Relaxed point defects in InBO3 (R-3c)

Each is one defect in a periodic cell, named by the atoms that it adds and removes. Nearby atoms may have rearranged, and its site needn't be the most stable one. Unless it was free, the lattice is the bulk crystal's, which may come from another functional.

P in place of one O atom (B16In16O47P, charge +2, atomic moments summing to 0.7 μB), loosely relaxed in r2SCAN:
80
Lattice="-4.8409 -8.3846 0 -9.6817 0 0 -4.8409 -2.7949 -10.3409" pbc="T T T"
O -10.943 -5.748 -9.186
B -9.569 -5.681 -9.162
O -16.191 -8.621 -9.075
O -8.871 -6.857 -9.053
O -8.957 -4.459 -9.143
O -13.786 -4.401 -9.081
O -11.259 -2.654 -9.129
B -16.695 -9.853 -8.954
O -13.414 -9.802 -9.047
B -12.039 -9.799 -9.031
O -11.351 -8.601 -9.046
O -13.778 -6.778 -9.034
B -14.49 -5.595 -9.048
O -6.184 -5.592 -9.043
O -6.493 -2.611 -9.017
O -8.394 -9.977 -8.412
In -11.861 -4.478 -7.885
In -7.345 -4.226 -7.778
In -14.469 -8.37 -7.747
In -9.778 -8.21 -7.666
P -13.167 -2.597 -7.096
O -15.246 -9.98 -6.48
O -10.653 -9.841 -6.478
O -15.601 -6.991 -6.462
B -7.293 -6.981 -6.457
O -10.821 -6.854 -6.453
O -8.005 -5.806 -6.478
O -12.892 -5.739 -6.461
O -10.329 -4.012 -6.47
B -9.695 -2.789 -6.475
O -8.328 -2.748 -6.486
B -5.271 -2.68 -6.549
O -8.01 -8.167 -6.415
O -12.866 -8.118 -6.361
B -12.2 -6.928 -6.393
O -5.762 -3.91 -6.334
In -4.903 -5.586 -5.15
In -12.233 -9.742 -5.07
In -9.688 -5.574 -5.11
In -7.19 -9.674 -5.039
O -3.805 -4.099 -4.028
O -11.076 -8.356 -3.87
B -9.702 -8.374 -3.883
O -8.996 -7.191 -3.87
O -11.446 -5.361 -3.86
O -6.588 -5.358 -3.864
B -12.112 -4.161 -3.927
O -8.648 -4.172 -3.883
B -7.273 -4.164 -3.872
O -11.391 -2.983 -3.909
O -4.184 -1.195 -3.921
B -14.522 -8.312 -3.803
O -6.213 -8.29 -3.833
O -13.833 -7.13 -3.811
O -6.615 -2.962 -3.844
O -9.045 -1.143 -3.794
In -12.089 -6.981 -2.552
In -7.266 -6.952 -2.572
In -9.663 -2.829 -2.585
In -4.865 -2.808 -2.617
O -7.912 -8.626 -1.347
O -10.359 -6.799 -1.305
B -9.68 -5.615 -1.304
O -8.304 -5.621 -1.3
O -10.345 -4.414 -1.3
O -5.504 -4.44 -1.326
O -7.951 -2.593 -1.273
O -3.131 -2.64 -1.335
O -10.742 -1.485 -1.333
B -2.433 -1.458 -1.348
B -7.249 -1.406 -1.273
O -5.877 -1.404 -1.318
O -12.778 -8.586 -1.229
O -5.535 -6.816 -1.221
O -13.13 -5.668 -1.173
B -4.822 -5.63 -1.244
In -9.591 -8.394 -0.086
In -7.266 -4.259 -0.075
In -9.736 -0.124 -0.089
In -12.03 -4.197 -0.036

Ag in place of one In atom (AgB16In15O48, charge -2), loosely relaxed in r2SCAN:
80
Lattice="-4.8409 -8.3846 0 -9.6817 0 0 -4.8409 -2.7949 -10.3409" pbc="T T T"
O -13.506 -9.743 -9.088
O -16.203 -8.588 -9.092
O -11.424 -8.576 -9.062
O -13.854 -6.83 -9.091
O -6.223 -5.611 -9.06
O -11.391 -2.59 -9.062
B -16.927 -9.769 -8.992
B -12.121 -9.778 -8.993
O -8.98 -6.778 -9.023
B -14.515 -5.611 -8.991
O -11.053 -5.604 -9.023
B -9.678 -5.592 -9.033
O -9.001 -4.395 -9.027
O -8.568 -9.768 -8.807
O -13.852 -4.466 -8.809
O -6.62 -2.542 -8.814
In -14.519 -8.382 -7.779
In -9.697 -8.407 -7.759
In -12.112 -4.174 -7.763
In -7.233 -4.202 -7.761
O -15.23 -9.996 -6.505
O -12.772 -8.198 -6.502
O -15.56 -6.969 -6.505
B -12.092 -6.999 -6.462
O -10.713 -6.999 -6.463
B -7.256 -6.979 -6.461
O -7.946 -5.783 -6.461
O -10.382 -3.994 -6.463
B -9.69 -2.801 -6.462
O -10.333 -9.971 -6.375
O -7.947 -8.159 -6.423
O -12.77 -5.81 -6.426
O -5.563 -3.968 -6.371
O -13.145 -2.841 -6.374
O -8.323 -2.808 -6.428
B -4.838 -2.799 -6.404
In -14.519 -5.593 -5.175
In -9.68 -5.592 -5.175
In -12.102 -1.4 -5.171
In -7.258 -1.399 -5.173
O -6.214 -8.345 -3.972
O -13.797 -7.216 -3.975
O -9.027 -1.213 -3.973
B -14.521 -8.386 -3.943
O -11.036 -8.375 -3.92
B -9.669 -8.384 -3.886
O -8.98 -7.189 -3.885
O -11.414 -5.402 -3.885
O -6.59 -5.375 -3.92
B -12.103 -4.205 -3.886
O -8.647 -4.186 -3.884
B -7.267 -4.186 -3.885
O -11.412 -3.026 -3.924
O -3.799 -4.217 -3.841
O -6.587 -2.988 -3.845
O -4.129 -1.188 -3.844
In -12.126 -6.989 -2.585
In -7.252 -7.016 -2.585
In -9.662 -2.778 -2.586
In -4.836 -2.796 -2.571
O -12.739 -8.642 -1.536
O -5.508 -6.719 -1.535
O -10.792 -1.417 -1.537
B -4.843 -5.575 -1.355
B -7.238 -1.405 -1.355
B -2.433 -1.416 -1.354
O -7.968 -8.595 -1.285
O -10.358 -6.79 -1.321
O -13.135 -5.575 -1.286
B -9.679 -5.594 -1.314
O -8.304 -5.582 -1.324
O -10.379 -4.408 -1.326
O -5.505 -4.356 -1.256
O -7.934 -2.609 -1.285
O -3.156 -2.598 -1.256
O -5.853 -1.442 -1.259
In -12.098 -4.193 -0.004
In -7.262 -4.194 -0.001
Ag -9.677 -0.005 -0.003
In -4.837 -0.004 -0.005

Ag in place of one In atom (AgB16In15O48, atomic moments summing to 1.9 μB), loosely relaxed in r2SCAN:
80
Lattice="-4.8409 -8.3846 0 -9.6817 0 0 -4.8409 -2.7949 -10.3409" pbc="T T T"
B -16.938 -9.792 -9.061
B -12.093 -9.778 -9.06
O -8.629 -9.761 -9.06
O -16.251 -8.594 -9.051
O -11.411 -8.585 -9.052
O -13.836 -6.784 -9.052
B -14.529 -5.59 -9.061
O -11.056 -5.591 -9.052
B -9.679 -5.591 -9.05
O -13.818 -4.414 -9.059
O -8.989 -4.399 -9.053
O -11.405 -2.596 -9.051
O -6.587 -2.598 -9.059
O -13.474 -9.784 -9.047
O -8.991 -6.785 -9.05
O -6.222 -5.595 -9.049
In -14.523 -8.388 -7.752
In -9.679 -8.397 -7.756
In -12.104 -4.186 -7.76
In -7.251 -4.195 -7.757
O -15.208 -9.99 -6.462
O -10.373 -9.992 -6.471
O -12.789 -8.181 -6.461
O -7.95 -8.181 -6.462
O -15.564 -6.992 -6.463
B -12.098 -6.99 -6.465
O -10.721 -6.99 -6.469
B -7.26 -6.989 -6.464
O -12.787 -5.796 -6.465
O -7.948 -5.795 -6.466
O -10.369 -3.993 -6.466
O -5.524 -3.993 -6.468
O -13.143 -2.794 -6.473
B -9.68 -2.801 -6.464
O -8.302 -2.801 -6.465
B -4.838 -2.798 -6.472
In -9.676 -5.592 -5.169
In -4.843 -5.589 -5.171
In -12.104 -1.4 -5.174
In -7.256 -1.403 -5.17
B -14.52 -8.387 -3.875
O -11.058 -8.383 -3.882
B -9.68 -8.385 -3.882
O -6.216 -8.391 -3.874
O -13.835 -7.192 -3.88
O -8.99 -7.193 -3.881
O -11.411 -5.39 -3.882
O -6.572 -5.389 -3.881
B -12.098 -4.195 -3.883
O -8.638 -4.194 -3.878
B -7.261 -4.196 -3.882
O -3.794 -4.193 -3.883
O -11.408 -3.003 -3.885
O -6.571 -3.004 -3.885
O -8.987 -1.193 -3.877
O -4.151 -1.195 -3.884
In -12.103 -6.991 -2.587
In -7.258 -6.991 -2.591
In -9.675 -2.795 -2.589
In -4.842 -2.796 -2.602
O -12.771 -8.587 -1.29
O -7.953 -8.59 -1.296
O -10.37 -6.786 -1.294
O -5.541 -6.772 -1.288
O -13.138 -5.59 -1.298
B -9.681 -5.594 -1.297
O -8.303 -5.595 -1.295
B -4.83 -5.596 -1.287
O -10.369 -4.4 -1.297
O -5.523 -4.401 -1.294
O -7.948 -2.6 -1.295
O -3.11 -2.591 -1.296
O -10.729 -1.423 -1.288
B -7.265 -1.407 -1.287
O -5.885 -1.401 -1.299
B -2.421 -1.394 -1.287
In -9.683 -8.385 -0.004
In -12.096 -4.197 -0.004
In -7.262 -4.195 -0.007
Ag -9.677 -0.003 -0.003

Ag in place of one In atom (AgB16In15O48, charge +2), loosely relaxed in r2SCAN:
80
Lattice="-4.8409 -8.3846 0 -9.6817 0 0 -4.8409 -2.7949 -10.3409" pbc="T T T"
O -8.647 -9.778 -9.171
O -13.829 -4.384 -9.166
O -6.564 -2.602 -9.167
B -16.934 -9.83 -9.102
B -12.063 -9.754 -9.103
O -11.386 -8.574 -9.066
O -8.999 -6.791 -9.076
B -14.568 -5.571 -9.102
O -11.06 -5.575 -9.082
B -9.679 -5.59 -9.07
O -6.247 -5.572 -9.064
O -8.979 -4.4 -9.079
O -11.412 -2.623 -9.065
O -13.436 -9.802 -9.039
O -16.288 -8.617 -9.037
O -13.845 -6.738 -9.042
In -14.521 -8.387 -7.729
In -9.684 -8.363 -7.746
In -12.08 -4.202 -7.741
In -7.281 -4.204 -7.739
O -15.205 -9.988 -6.463
O -10.392 -9.996 -6.525
O -12.791 -8.175 -6.465
O -7.949 -8.192 -6.479
O -15.57 -6.994 -6.462
B -12.106 -6.981 -6.474
O -10.731 -6.974 -6.477
B -7.265 -6.996 -6.469
O -12.803 -5.79 -6.486
O -7.958 -5.807 -6.47
O -10.356 -3.989 -6.476
O -5.511 -4 -6.521
O -13.145 -2.77 -6.529
B -9.674 -2.795 -6.471
O -8.295 -2.791 -6.479
B -4.841 -2.795 -6.518
In -12.105 -9.783 -5.182
In -14.52 -5.59 -5.179
In -9.684 -5.586 -5.181
In -12.098 -1.4 -5.179
O -11.068 -8.391 -3.882
B -9.689 -8.385 -3.89
O -9.007 -7.19 -3.886
O -11.406 -5.375 -3.889
O -6.559 -5.389 -3.876
B -12.098 -4.186 -3.891
O -8.631 -4.207 -3.883
B -7.256 -4.198 -3.887
O -3.794 -4.187 -3.898
O -11.415 -2.989 -3.881
O -6.572 -3.004 -3.895
O -4.157 -1.192 -3.899
B -14.522 -8.385 -3.842
O -6.219 -8.41 -3.831
O -13.853 -7.18 -3.839
O -8.97 -1.183 -3.835
In -12.087 -6.973 -2.622
In -7.278 -6.979 -2.619
In -9.682 -2.815 -2.623
In -4.839 -2.798 -2.63
O -7.95 -8.556 -1.295
O -10.384 -6.78 -1.283
O -13.116 -5.609 -1.295
B -9.684 -5.59 -1.291
O -8.303 -5.604 -1.28
B -4.795 -5.609 -1.258
O -10.363 -4.388 -1.286
O -5.519 -4.442 -1.319
O -7.978 -2.605 -1.294
O -3.074 -2.561 -1.324
B -7.299 -1.427 -1.258
O -5.927 -1.379 -1.323
B -2.427 -1.349 -1.258
O -12.799 -8.579 -1.192
O -5.535 -6.794 -1.193
O -10.715 -1.402 -1.188
In -9.681 -8.386 -0.009
Ag -4.842 -8.382 -0.01
In -12.104 -4.193 -0.012
In -7.259 -4.193 -0.009

Ag in place of one In atom (AgB16In15O48, charge -1, atomic moments summing to 1 μB), loosely relaxed in r2SCAN:
80
Lattice="-4.8409 -8.3846 0 -9.6817 0 0 -4.8409 -2.7949 -10.3409" pbc="T T T"
B -16.962 -9.79 -9.065
O -13.539 -9.739 -9.078
O -16.266 -8.596 -9.063
O -13.857 -6.793 -9.064
O -11.431 -2.6 -9.086
B -12.153 -9.778 -8.985
O -8.644 -9.77 -9.03
O -11.456 -8.576 -9.041
O -8.997 -6.79 -9.045
B -14.537 -5.589 -9.044
O -11.066 -5.606 -9.034
B -9.69 -5.598 -9.045
O -6.236 -5.599 -9.043
O -13.842 -4.419 -9.003
O -9.008 -4.405 -9.04
O -6.654 -2.551 -8.835
In -14.544 -8.381 -7.768
In -9.709 -8.416 -7.776
In -12.121 -4.19 -7.781
In -7.266 -4.191 -7.749
O -15.235 -9.995 -6.486
O -12.792 -8.189 -6.481
O -7.964 -8.183 -6.464
O -15.578 -6.99 -6.469
B -12.104 -6.995 -6.473
O -10.726 -6.995 -6.475
B -7.274 -6.996 -6.466
O -12.793 -5.804 -6.464
O -7.956 -5.797 -6.462
O -10.392 -3.996 -6.464
O -13.144 -2.809 -6.456
B -9.701 -2.802 -6.454
O -10.347 -9.982 -6.41
O -5.539 -3.987 -6.425
O -8.332 -2.812 -6.42
B -4.84 -2.801 -6.444
In -14.518 -5.59 -5.173
In -9.684 -5.595 -5.171
In -12.101 -1.405 -5.175
In -7.26 -1.403 -5.175
B -14.522 -8.389 -3.903
O -11.03 -8.38 -3.928
B -9.661 -8.386 -3.895
O -6.218 -8.38 -3.892
O -13.824 -7.203 -3.923
O -8.968 -7.194 -3.885
O -11.405 -5.392 -3.885
O -6.569 -5.386 -3.884
B -12.088 -4.193 -3.881
O -8.635 -4.195 -3.873
B -7.257 -4.194 -3.874
O -3.784 -4.198 -3.876
O -11.398 -3.006 -3.883
O -6.569 -3 -3.866
O -9.013 -1.208 -3.935
O -4.127 -1.194 -3.861
In -12.092 -6.993 -2.605
In -7.244 -7 -2.57
In -9.655 -2.777 -2.568
In -4.815 -2.813 -2.585
O -12.704 -8.637 -1.512
B -7.207 -1.411 -1.363
O -7.93 -8.59 -1.262
O -10.352 -6.786 -1.307
O -5.519 -6.77 -1.344
O -13.126 -5.591 -1.302
B -9.671 -5.592 -1.303
O -8.295 -5.586 -1.314
B -4.824 -5.6 -1.303
O -10.365 -4.402 -1.301
O -5.506 -4.396 -1.28
O -7.904 -2.613 -1.309
O -3.099 -2.592 -1.286
O -5.821 -1.451 -1.271
O -10.717 -1.418 -1.318
B -2.399 -1.4 -1.282
In -12.098 -4.194 -0.003
In -7.264 -4.195 -0.002
Ag -9.681 -0.008 -0.002
In -4.84 -0.004 0.001

Ag in place of one In atom (AgB16In15O48, charge +1, atomic moments summing to 0.9 μB), loosely relaxed in r2SCAN:
80
Lattice="-4.8409 -8.3846 0 -9.6817 0 0 -4.8409 -2.7949 -10.3409" pbc="T T T"
O -8.67 -9.807 -9.176
B -16.956 -9.845 -9.11
B -12.101 -9.77 -9.064
O -11.408 -8.589 -9.057
O -8.995 -6.8 -9.063
B -14.55 -5.594 -9.068
O -11.06 -5.599 -9.054
B -9.682 -5.601 -9.056
O -13.822 -4.419 -9.087
O -8.987 -4.411 -9.069
O -11.429 -2.635 -9.073
O -6.606 -2.602 -9.072
O -13.48 -9.78 -9.045
O -16.315 -8.632 -9.038
O -13.852 -6.783 -9.048
O -6.237 -5.594 -9.045
In -9.698 -8.379 -7.751
In -14.533 -8.392 -7.735
In -12.093 -4.218 -7.742
In -7.273 -4.204 -7.743
O -15.214 -9.995 -6.463
O -10.377 -9.995 -6.494
O -12.795 -8.187 -6.461
O -7.958 -8.196 -6.479
O -15.576 -7 -6.458
B -12.106 -6.995 -6.463
O -10.73 -6.989 -6.466
B -7.271 -7 -6.469
O -12.8 -5.802 -6.466
O -7.958 -5.807 -6.468
O -10.366 -3.995 -6.466
O -5.52 -3.997 -6.482
O -13.142 -2.784 -6.507
B -9.68 -2.802 -6.463
O -8.303 -2.798 -6.466
B -4.839 -2.8 -6.491
In -14.519 -5.593 -5.173
In -9.681 -5.593 -5.173
In -12.1 -1.401 -5.173
In -7.259 -1.399 -5.173
B -14.52 -8.385 -3.856
O -11.056 -8.387 -3.881
B -9.679 -8.382 -3.884
O -13.84 -7.188 -3.865
O -8.993 -7.189 -3.88
O -11.401 -5.377 -3.878
O -6.559 -5.382 -3.88
B -12.088 -4.185 -3.878
O -8.629 -4.197 -3.882
B -7.253 -4.19 -3.884
O -3.784 -4.184 -3.888
O -11.402 -2.989 -3.867
O -6.565 -2.998 -3.886
O -8.982 -1.191 -3.853
O -4.145 -1.189 -3.885
O -6.217 -8.402 -3.84
In -12.086 -6.98 -2.606
In -7.267 -6.969 -2.603
In -9.661 -2.806 -2.596
In -4.825 -2.793 -2.613
O -12.753 -8.583 -1.275
O -7.931 -8.55 -1.274
O -10.373 -6.774 -1.278
O -5.536 -6.766 -1.259
O -13.122 -5.591 -1.302
B -9.678 -5.584 -1.291
O -8.3 -5.586 -1.293
B -4.809 -5.59 -1.279
O -10.363 -4.385 -1.285
O -5.507 -4.402 -1.298
O -7.951 -2.596 -1.29
O -3.045 -2.553 -1.309
B -7.258 -1.414 -1.283
O -5.879 -1.405 -1.302
O -10.689 -1.379 -1.172
B -2.403 -1.34 -1.237
In -12.099 -4.195 -0.004
In -7.26 -4.196 -0.004
Ag -9.681 -0.004 -0.005
In -4.838 -0.002 -0.004

Zn in place of one In atom (B16In15O48Zn, charge -1), loosely relaxed in r2SCAN:
80
Lattice="-4.8409 -8.3846 0 -9.6817 0 0 -4.8409 -2.7949 -10.3409" pbc="T T T"
B -16.962 -9.797 -9.066
O -13.467 -9.789 -9.061
B -12.078 -9.799 -9.067
O -8.643 -9.812 -9.063
O -16.259 -8.599 -9.063
O -11.423 -8.581 -9.05
O -13.832 -6.773 -9.063
B -14.52 -5.564 -9.067
O -13.852 -4.377 -9.067
O -6.543 -2.587 -9.065
O -8.988 -6.783 -9.049
O -11.055 -5.592 -9.046
B -9.679 -5.592 -9.044
O -6.221 -5.606 -9.048
O -8.994 -4.398 -9.05
O -11.395 -2.59 -9.048
In -14.519 -8.385 -7.779
In -9.675 -8.418 -7.798
In -12.134 -4.187 -7.797
In -7.233 -4.172 -7.796
O -15.207 -9.988 -6.469
O -10.368 -9.99 -6.458
O -12.791 -8.182 -6.467
O -7.953 -8.176 -6.465
O -15.564 -6.994 -6.471
B -12.092 -6.992 -6.471
O -10.716 -7.002 -6.474
B -7.262 -6.984 -6.472
O -12.78 -5.796 -6.465
O -7.941 -5.785 -6.474
O -10.384 -3.991 -6.473
O -5.526 -3.991 -6.455
O -13.144 -2.798 -6.458
B -9.685 -2.804 -6.472
O -8.306 -2.807 -6.467
B -4.839 -2.798 -6.462
In -14.523 -5.596 -5.174
In -9.679 -5.593 -5.175
In -12.099 -1.398 -5.171
In -7.259 -1.4 -5.175
B -14.521 -8.386 -3.885
O -11.053 -8.379 -3.88
B -9.675 -8.381 -3.875
O -6.215 -8.387 -3.889
O -13.831 -7.195 -3.891
O -8.977 -7.194 -3.873
O -11.418 -5.401 -3.872
O -6.579 -5.388 -3.881
B -12.097 -4.202 -3.875
O -8.644 -4.181 -3.871
B -7.267 -4.192 -3.875
O -3.795 -4.192 -3.877
O -11.407 -3.009 -3.883
O -6.568 -3.003 -3.879
O -8.99 -1.194 -3.89
O -4.153 -1.198 -3.877
In -7.223 -7.001 -2.551
In -9.688 -2.761 -2.551
In -4.841 -2.799 -2.563
In -12.126 -7.015 -2.55
O -12.817 -8.599 -1.282
O -7.964 -8.596 -1.299
O -10.366 -6.787 -1.297
O -5.507 -6.807 -1.281
O -13.139 -5.579 -1.3
B -9.68 -5.594 -1.302
O -8.304 -5.591 -1.3
B -4.84 -5.619 -1.281
O -10.37 -4.402 -1.298
O -5.526 -4.41 -1.286
O -7.937 -2.604 -1.296
O -3.099 -2.586 -1.285
O -10.714 -1.374 -1.285
B -7.28 -1.387 -1.28
O -5.891 -1.397 -1.285
B -2.394 -1.389 -1.282
In -12.102 -4.194 -0.002
In -7.254 -4.195 -0.002
Zn -9.68 -0.001 -0.005
In -4.839 -0.004 -0.006

Zn in place of one In atom (B16In15O48Zn, charge +1, atomic moments summing to 1.8 μB), loosely relaxed in r2SCAN:
80
Lattice="-4.8409 -8.3846 0 -9.6817 0 0 -4.8409 -2.7949 -10.3409" pbc="T T T"
B -16.963 -9.807 -9.085
O -13.459 -9.794 -9.057
B -12.075 -9.793 -9.08
O -8.653 -9.797 -9.119
O -16.275 -8.605 -9.056
O -11.411 -8.59 -9.057
O -13.837 -6.764 -9.055
O -8.995 -6.789 -9.066
B -14.529 -5.566 -9.079
O -11.06 -5.586 -9.068
B -9.68 -5.591 -9.061
O -6.221 -5.587 -9.058
O -13.841 -4.38 -9.106
O -8.986 -4.399 -9.067
O -11.414 -2.598 -9.06
O -6.551 -2.597 -9.108
In -14.526 -8.386 -7.752
In -9.674 -8.396 -7.774
In -12.112 -4.194 -7.772
In -7.258 -4.178 -7.767
O -15.212 -9.987 -6.476
O -10.38 -9.989 -6.487
O -12.789 -8.178 -6.479
O -7.951 -8.182 -6.479
O -15.569 -6.989 -6.474
B -12.099 -6.985 -6.48
O -10.724 -6.989 -6.481
B -7.266 -6.986 -6.476
O -12.794 -5.794 -6.48
O -7.951 -5.792 -6.477
O -10.375 -3.988 -6.478
O -5.522 -3.992 -6.483
O -13.146 -2.781 -6.492
B -9.683 -2.798 -6.475
O -8.306 -2.796 -6.474
B -4.842 -2.794 -6.488
In -16.936 -9.781 -5.177
In -12.108 -9.783 -5.179
In -14.523 -5.594 -5.178
In -9.682 -5.587 -5.183
B -14.522 -8.386 -3.873
O -11.057 -8.385 -3.887
B -9.679 -8.383 -3.885
O -6.217 -8.397 -3.868
O -13.841 -7.189 -3.878
O -8.989 -7.192 -3.883
O -11.412 -5.39 -3.883
O -6.57 -5.385 -3.88
B -12.097 -4.196 -3.884
O -8.639 -4.192 -3.879
B -7.264 -4.194 -3.881
O -3.794 -4.191 -3.888
O -11.413 -2.999 -3.881
O -6.573 -3.001 -3.882
O -8.982 -1.19 -3.874
O -4.151 -1.194 -3.886
In -12.112 -7.002 -2.597
In -7.242 -6.989 -2.595
In -9.689 -2.776 -2.595
In -4.838 -2.797 -2.603
O -12.81 -8.583 -1.254
O -7.949 -8.58 -1.301
O -10.376 -6.782 -1.294
O -5.521 -6.8 -1.253
O -13.139 -5.593 -1.302
B -9.683 -5.589 -1.299
O -8.304 -5.595 -1.293
B -4.832 -5.614 -1.281
O -10.368 -4.392 -1.294
O -5.527 -4.418 -1.305
O -7.954 -2.591 -1.304
O -3.086 -2.573 -1.305
B -7.289 -1.388 -1.281
O -5.905 -1.385 -1.304
B -2.4 -1.371 -1.276
O -10.71 -1.381 -1.24
Zn -14.519 -8.384 -0.011
In -7.258 -4.189 -0.007
In -2.425 -4.192 -0.008
In -4.841 -0.005 -0.005

Zn in place of one In atom (B16In15O48Zn, atomic moments summing to 0.9 μB), loosely relaxed in r2SCAN:
80
Lattice="-4.8409 -8.3846 0 -9.6817 0 0 -4.8409 -2.7949 -10.3409" pbc="T T T"
B -16.969 -9.817 -9.082
O -13.471 -9.79 -9.061
B -12.081 -9.799 -9.067
O -8.66 -9.815 -9.115
O -16.284 -8.616 -9.051
O -13.839 -6.774 -9.056
O -8.993 -6.794 -9.055
B -14.527 -5.568 -9.071
O -6.225 -5.601 -9.054
O -13.849 -4.381 -9.083
O -8.991 -4.407 -9.061
O -11.416 -2.607 -9.056
O -6.547 -2.591 -9.08
O -11.424 -8.585 -9.043
O -11.058 -5.599 -9.05
B -9.681 -5.598 -9.049
In -14.522 -8.388 -7.755
In -9.686 -8.411 -7.776
In -12.126 -4.205 -7.773
In -7.246 -4.178 -7.785
O -15.213 -9.993 -6.473
O -10.375 -9.996 -6.468
O -12.792 -8.188 -6.464
O -7.957 -8.184 -6.476
O -15.57 -6.997 -6.469
B -12.098 -6.997 -6.467
O -10.722 -7.002 -6.471
B -7.267 -6.989 -6.475
O -12.789 -5.803 -6.465
O -7.949 -5.792 -6.477
O -10.38 -3.997 -6.473
O -5.525 -3.996 -6.466
O -13.145 -2.794 -6.478
B -9.686 -2.807 -6.472
O -8.308 -2.806 -6.47
B -4.84 -2.802 -6.472
In -14.521 -5.6 -5.172
In -9.681 -5.595 -5.175
In -12.099 -1.403 -5.177
In -7.262 -1.401 -5.173
B -14.522 -8.389 -3.874
O -11.053 -8.385 -3.877
B -9.675 -8.384 -3.875
O -6.217 -8.4 -3.868
O -13.837 -7.195 -3.88
O -8.981 -7.195 -3.873
O -11.413 -5.399 -3.869
O -6.573 -5.387 -3.882
B -12.094 -4.202 -3.871
O -8.641 -4.189 -3.876
B -7.265 -4.194 -3.88
O -3.792 -4.193 -3.877
O -11.406 -3.006 -3.871
O -6.569 -3.003 -3.883
O -8.989 -1.197 -3.877
O -4.147 -1.197 -3.874
In -12.121 -7.016 -2.566
In -7.23 -6.986 -2.574
In -9.677 -2.781 -2.569
In -4.841 -2.802 -2.587
O -12.815 -8.6 -1.267
O -7.946 -8.584 -1.291
O -10.37 -6.785 -1.286
O -5.514 -6.811 -1.263
O -13.137 -5.589 -1.293
B -9.681 -5.593 -1.298
O -8.304 -5.594 -1.297
B -4.835 -5.623 -1.276
O -10.37 -4.397 -1.292
O -5.523 -4.418 -1.29
O -7.938 -2.606 -1.304
O -3.078 -2.575 -1.297
B -7.281 -1.392 -1.279
O -5.891 -1.401 -1.286
B -2.392 -1.373 -1.264
O -10.702 -1.375 -1.231
In -12.101 -4.197 -0.003
In -7.26 -4.197 -0.002
Zn -9.681 -0.004 -0.003
In -4.84 -0.009 -0.001

Cu in place of one In atom (B16CuIn15O48, charge -2), loosely relaxed in r2SCAN:
80
Lattice="-4.8409 -8.3846 0 -9.6817 0 0 -4.8409 -2.7949 -10.3409" pbc="T T T"
O -13.491 -9.767 -9.074
O -16.238 -8.59 -9.074
O -13.838 -6.798 -9.073
B -16.957 -9.782 -9.033
B -12.098 -9.797 -9.029
O -8.619 -9.795 -8.957
O -11.433 -8.577 -9.046
O -8.986 -6.78 -9.035
B -14.511 -5.577 -9.033
O -11.055 -5.6 -9.034
B -9.68 -5.592 -9.039
O -6.218 -5.614 -9.044
O -13.85 -4.408 -8.963
O -9 -4.397 -9.037
O -11.392 -2.584 -9.047
O -6.574 -2.568 -8.949
In -14.522 -8.388 -7.794
In -9.683 -8.426 -7.793
In -12.133 -4.173 -7.793
In -7.229 -4.175 -7.79
O -15.217 -9.992 -6.481
O -12.786 -8.187 -6.479
O -15.562 -6.983 -6.481
B -12.092 -6.994 -6.468
O -10.714 -7.002 -6.471
B -7.26 -6.982 -6.466
O -7.941 -5.782 -6.468
O -10.387 -3.993 -6.47
B -9.689 -2.805 -6.467
O -10.353 -9.982 -6.418
O -7.955 -8.167 -6.442
O -12.774 -5.799 -6.447
O -5.54 -3.982 -6.418
O -13.146 -2.815 -6.421
O -8.315 -2.812 -6.445
B -4.84 -2.798 -6.436
In -14.522 -5.591 -5.172
In -9.68 -5.589 -5.172
In -12.099 -1.402 -5.174
In -7.259 -1.403 -5.175
B -14.521 -8.386 -3.911
O -11.043 -8.374 -3.903
B -9.67 -8.381 -3.88
O -6.215 -8.37 -3.926
O -13.818 -7.204 -3.93
O -8.972 -7.192 -3.878
O -11.418 -5.404 -3.879
O -6.585 -5.386 -3.9
B -12.098 -4.203 -3.881
O -8.644 -4.183 -3.875
B -7.266 -4.191 -3.879
O -3.796 -4.201 -3.865
O -11.406 -3.017 -3.904
O -6.574 -2.998 -3.868
O -9.006 -1.202 -3.93
O -4.141 -1.194 -3.865
In -12.129 -7.007 -2.555
In -7.223 -7.008 -2.552
In -9.677 -2.76 -2.557
In -4.84 -2.801 -2.554
O -12.785 -8.617 -1.399
O -5.509 -6.776 -1.385
O -10.739 -1.391 -1.391
O -7.966 -8.602 -1.3
O -10.359 -6.788 -1.31
O -13.143 -5.571 -1.303
B -9.679 -5.593 -1.308
O -8.304 -5.586 -1.313
B -4.849 -5.606 -1.313
O -10.372 -4.405 -1.311
O -5.523 -4.385 -1.274
O -7.925 -2.609 -1.301
O -3.122 -2.595 -1.274
B -7.261 -1.388 -1.318
O -5.868 -1.418 -1.273
B -2.4 -1.404 -1.315
In -12.101 -4.196 -0.003
In -7.257 -4.198 -0.004
Cu -9.682 -0.001 -0.005
In -4.84 -0.002 -0.003
